Relaxed surfaces of Mg3Pb2Na2 (P-42c)

Miller indices refer to the conventional cell with roughly a = 7.1 Å, c = 14.6 Å. A slab's termination, or an adsorbate's site, needn't be the most stable one. Unless it was free, the lattice is the bulk crystal's, which may come from another functional.

A (001) slab (24 Mg, 16 Na and 16 Pb atoms), relaxed in r2SCAN with the first 20 atoms held:
56
Lattice="7.0396 0 0 0 14.0792 0 0 0 28.1374" pbc="T T F"
Pb 5.278 1.665 12.807
Pb 1.762 5.374 12.807
Pb 5.278 8.705 12.807
Pb 1.762 12.414 12.807
Na 1.735 2.317 13.436
Na 5.305 4.723 13.436
Na 1.735 9.356 13.436
Na 5.305 11.762 13.436
Mg 0 0 14.701
Mg 3.52 0 14.701
Mg 0 7.04 14.701
Mg 3.52 7.04 14.701
Na 5.305 2.317 15.967
Na 1.735 4.723 15.967
Na 5.305 9.356 15.967
Na 1.735 11.762 15.967
Pb 1.762 1.665 16.596
Pb 5.278 5.374 16.596
Pb 1.762 8.705 16.596
Pb 5.278 12.414 16.596
Na 3.582 3.425 7.119
Na 3.582 10.465 7.119
Mg 6.547 2.63 7.988
Mg 6.547 9.67 7.988
Mg 4.504 0.565 8.131
Mg 4.504 7.605 8.131
Na 1.513 5.573 8.689
Na 1.513 12.612 8.689
Pb 1.885 1.712 9.271
Pb 5.341 5.127 9.256
Pb 1.885 8.752 9.271
Pb 5.341 12.167 9.256
Mg 3.597 3.439 10.905
Mg 3.597 10.479 10.905
Mg 6.972 0.051 11.024
Mg 0.059 3.478 11.016
Mg 6.972 7.091 11.024
Mg 0.059 10.518 11.016
Mg 3.568 6.976 11.15
Mg 3.568 14.015 11.15
Mg 3.524 0.005 18.338
Mg 7.038 0.002 18.34
Mg 3.524 7.044 18.338
Mg 7.038 7.042 18.34
Mg 0 3.518 18.483
Mg 3.522 3.518 18.47
Mg 0 10.558 18.483
Mg 3.522 10.557 18.47
Pb 5.279 1.77 20.19
Pb 1.764 5.273 20.182
Pb 5.279 8.81 20.19
Pb 1.764 12.312 20.182
Na 1.764 1.711 20.928
Na 5.276 5.332 20.927
Na 1.764 8.751 20.928
Na 5.276 12.371 20.927

A (101) slab (48 Mg, 32 Na and 32 Pb atoms), relaxed in r2SCAN with the first 42 atoms held:
112
Lattice="14.0792 0 0 0 16.1932 0 0 0 27.4992" pbc="T T F"
Na 2.317 16.03 11.637
Na 9.356 16.03 11.637
Mg 0 4.928 12.113
Mg 7.04 4.928 12.113
Na 5.305 7.703 12.116
Na 12.344 7.703 12.116
Mg 3.52 13.025 12.113
Mg 10.559 13.025 12.113
Mg 3.52 5.036 12.165
Mg 10.559 5.036 12.165
Mg 0 13.133 12.165
Mg 7.04 13.133 12.165
Na 4.723 2.117 12.738
Na 11.762 2.117 12.738
Pb 5.278 10.831 12.903
Pb 12.317 10.831 12.903
Pb 1.665 2.695 12.986
Pb 8.705 2.695 12.986
Na 1.735 9.982 13.216
Na 8.774 9.982 13.216
Mg 0 0.223 13.75
Mg 7.04 0.223 13.75
Na 1.735 6.657 14.283
Na 8.774 6.657 14.283
Pb 1.665 13.944 14.513
Pb 8.705 13.944 14.513
Pb 5.278 5.808 14.596
Pb 12.317 5.808 14.596
Na 4.723 14.522 14.762
Na 11.762 14.522 14.762
Mg 0 3.506 15.334
Mg 7.04 3.506 15.334
Mg 3.52 11.603 15.334
Mg 10.559 11.603 15.334
Mg 3.52 3.614 15.387
Mg 10.559 3.614 15.387
Na 5.305 8.936 15.383
Na 12.344 8.936 15.383
Mg 0 11.711 15.387
Mg 7.04 11.711 15.387
Na 2.317 0.609 15.862
Na 9.356 0.609 15.862
Na 5.657 1.501 7.507
Na 1.825 9.452 7.664
Na 8.855 9.483 7.679
Pb 1.459 0.793 7.942
Na 11.908 1.304 8.018
Pb 12.426 8.923 8.137
Pb 8.73 0.735 8.237
Pb 5.266 8.901 8.18
Mg 0.706 3.611 8.28
Na 5.223 12.034 8.304
Na 12.406 12.028 8.325
Mg 3.456 14.928 9.007
Mg 10.357 14.677 9.104
Na 9.045 3.776 9.179
Mg 3.727 6.579 9.213
Mg 14.004 6.666 9.188
Mg 10.881 6.772 9.241
Mg 7.194 14.768 9.233
Mg 6.876 6.749 9.252
Mg 0.174 14.788 9.283
Pb 1.857 12.352 9.584
Pb 5.496 4.231 9.695
Pb 12.293 4.159 9.714
Pb 8.827 12.219 9.671
Na 3.242 2.33 9.938
Mg 6.964 9.963 10.427
Mg 14.037 9.979 10.445
Mg 7.024 1.697 10.543
Mg 3.612 9.948 10.469
Mg 10.69 9.943 10.462
Mg 14.047 1.69 10.568
Pb 8.881 7.426 11.231
Pb 1.802 7.459 11.25
Pb 12.376 15.445 11.38
Pb 5.32 15.465 11.389
Pb 5.336 1.194 16.119
Pb 12.36 1.174 16.111
Pb 8.842 9.18 16.249
Pb 1.841 9.213 16.268
Mg 7.007 14.949 16.932
Mg 3.65 6.696 17.037
Mg 10.651 6.691 17.03
Mg 14.063 14.942 16.957
Mg 6.998 6.66 17.054
Mg 14.004 6.676 17.072
Na 10.281 14.309 17.562
Pb 1.788 4.42 17.828
Pb 12.536 12.408 17.805
Pb 5.253 12.48 17.785
Pb 8.896 4.287 17.915
Mg 7.214 1.851 18.216
Mg 13.915 9.89 18.247
Mg 0.155 1.872 18.267
Mg 3.841 9.867 18.258
Mg 6.964 9.973 18.311
Mg 10.767 10.06 18.286
Na 2.006 12.863 18.32
Mg 3.317 1.962 18.395
Mg 10.496 1.711 18.492
Na 5.366 4.611 19.174
Na 12.262 4.605 19.195
Mg 7.746 13.028 19.22
Pb 12.306 7.738 19.319
Pb 1.691 15.904 19.262
Pb 5.386 7.716 19.362
Na 4.868 15.335 19.481
Pb 8.499 15.846 19.557
Na 1.816 7.156 19.82
Na 8.865 7.187 19.835
Na 12.697 15.138 19.992

A (112) slab (36 Mg, 24 Na and 24 Pb atoms), relaxed in r2SCAN with the first 32 atoms held:
84
Lattice="9.9555 0 0 0 17.6571 0 0 0 27.1314" pbc="T T F"
Na 2.865 2.607 11.499
Na 4.566 5.656 11.521
Na 2.113 11.435 11.499
Na 0.412 14.485 11.521
Na 7.091 2.143 12.179
Na 7.843 10.971 12.179
Mg 7.467 7.735 12.485
Mg 7.467 16.564 12.485
Mg 0 3.42 12.553
Mg 2.489 7.933 12.62
Mg 4.978 12.248 12.553
Mg 2.489 16.762 12.62
Pb 0.068 0.489 13.486
Pb 4.91 9.318 13.486
Pb 4.91 0.415 13.594
Pb 7.532 5.023 13.564
Pb 0.068 9.244 13.594
Pb 7.401 13.851 13.564
Pb 2.423 4.946 13.677
Pb 2.554 13.774 13.677
Mg 2.489 2.017 14.608
Mg 0 6.431 14.608
Mg 4.978 6.431 14.608
Mg 2.489 10.845 14.608
Mg 0 15.259 14.608
Mg 4.978 15.259 14.608
Na 5.389 3.274 15.011
Na 9.544 12.102 15.011
Na 9.544 2.85 15.632
Na 7.091 8.629 15.61
Na 5.389 11.678 15.632
Na 7.843 17.457 15.61
Na 0.033 8.52 7.433
Na 4.945 17.349 7.433
Na 2.161 4.935 8.09
Na 2.817 13.764 8.09
Mg 2.29 1.709 8.607
Mg 5.151 6.427 8.58
Mg 2.688 10.538 8.607
Mg 9.782 15.255 8.58
Mg 7.52 1.791 8.783
Mg 7.413 10.62 8.783
Pb 4.975 3.235 8.971
Pb 0.003 12.063 8.971
Pb 2.599 7.777 9.34
Pb 2.378 16.605 9.34
Pb 7.6 7.74 9.473
Pb 7.334 16.568 9.473
Pb 9.92 3.216 9.573
Pb 5.013 12.045 9.573
Mg 7.509 4.802 10.12
Mg 7.424 13.63 10.12
Mg 4.89 0.412 10.534
Mg 9.906 0.368 10.512
Mg 0.088 9.241 10.534
Mg 5.027 9.197 10.512
Na 0.42 6.083 10.922
Na 4.558 14.911 10.922
Na 2.839 8.183 16.272
Na 2.139 17.011 16.272
Mg 2.521 4.943 16.55
Mg 2.456 13.771 16.55
Mg 7.537 5.147 16.718
Mg 7.396 13.976 16.718
Mg 4.942 0.685 17.186
Mg 0.036 9.514 17.186
Pb 2.49 2.302 17.739
Pb 5.099 6.445 17.712
Pb 0.106 6.538 17.73
Pb 2.488 11.131 17.739
Pb 9.835 15.273 17.712
Pb 4.872 15.367 17.73
Pb 7.466 2.049 18.109
Pb 7.468 10.878 18.109
Mg 5.075 3.629 18.439
Mg 9.859 12.458 18.439
Mg 9.892 3.748 18.553
Mg 7.594 7.857 18.569
Mg 5.041 12.577 18.553
Mg 7.339 16.685 18.569
Na 0.271 0.502 18.98
Na 4.707 9.33 18.98
Na 2.585 5.914 19.628
Na 2.393 14.742 19.628

A (110) slab (36 Mg, 24 Na and 24 Pb atoms), relaxed in r2SCAN with the first 28 atoms held:
84
Lattice="9.9555 0 0 0 14.583 0 0 0 28.0518" pbc="T T F"
Na 7.091 2.38 12.388
Na 2.865 9.672 12.388
Pb 2.423 5.54 12.731
Pb 7.532 12.831 12.731
Mg 0 0 12.799
Mg 4.978 0 12.799
Mg 0 3.646 12.799
Mg 0 7.291 12.799
Mg 4.978 7.291 12.799
Mg 0 10.937 12.799
Pb 7.532 5.54 12.867
Pb 2.423 12.831 12.867
Na 2.865 2.38 13.211
Na 7.091 9.672 13.211
Na 4.566 4.911 14.912
Na 5.389 12.203 14.912
Pb 9.887 1.752 15.223
Pb 0.068 9.043 15.223
Mg 7.467 0.12 15.288
Mg 7.467 3.646 15.288
Mg 7.467 7.172 15.288
Mg 2.489 7.411 15.288
Mg 2.489 10.937 15.288
Mg 2.489 14.463 15.288
Pb 5.046 1.752 15.354
Pb 4.91 9.043 15.354
Na 0.412 4.911 15.664
Na 9.544 12.203 15.664
Na 2.181 1.86 7.424
Pb 7.33 5.656 7.435
Na 7.774 9.152 7.424
Pb 2.625 12.947 7.435
Na 7.841 1.885 7.463
Na 2.114 9.176 7.463
Pb 2.556 5.466 7.69
Pb 7.399 12.757 7.69
Mg 5.026 3.926 8.031
Mg 4.929 11.217 8.031
Mg 4.965 7.067 8.172
Mg 4.991 14.359 8.172
Mg 9.913 6.416 8.388
Mg 0.043 13.707 8.388
Na 8.111 4.039 9.934
Na 1.844 11.33 9.934
Mg 2.108 3.798 10.144
Mg 7.847 11.089 10.144
Pb 0.034 1.644 10.212
Pb 4.89 1.83 10.223
Pb 9.921 8.935 10.212
Pb 5.066 9.122 10.223
Mg 2.5 7.18 10.259
Mg 7.441 7.275 10.287
Mg 7.456 14.472 10.259
Mg 2.515 14.567 10.287
Na 5.036 4.825 11.034
Na 4.919 12.117 11.034
Na 2.423 2.489 17.026
Na 7.533 9.781 17.026
Pb 7.394 5.525 17.71
Pb 2.562 12.816 17.71
Mg 5.028 0.017 17.757
Mg 4.928 7.308 17.757
Mg 0.011 0.02 17.877
Mg 5.367 3.396 17.938
Mg 9.945 7.312 17.877
Mg 4.589 10.687 17.938
Pb 2.513 5.529 18.106
Pb 7.442 12.821 18.106
Na 9.309 3.249 18.24
Na 0.647 10.54 18.24
Mg 2.556 0.269 19.779
Mg 7.483 0.701 19.817
Mg 7.399 7.56 19.779
Mg 2.473 7.993 19.817
Mg 2.425 3.292 20.095
Mg 7.53 10.584 20.095
Pb 4.928 1.831 20.397
Pb 5.028 9.123 20.397
Na 4.993 5.399 20.609
Na 4.962 12.691 20.609
Pb 0.155 1.51 20.659
Pb 9.801 8.801 20.659
Na 9.899 5.47 20.805
Na 0.057 12.762 20.805
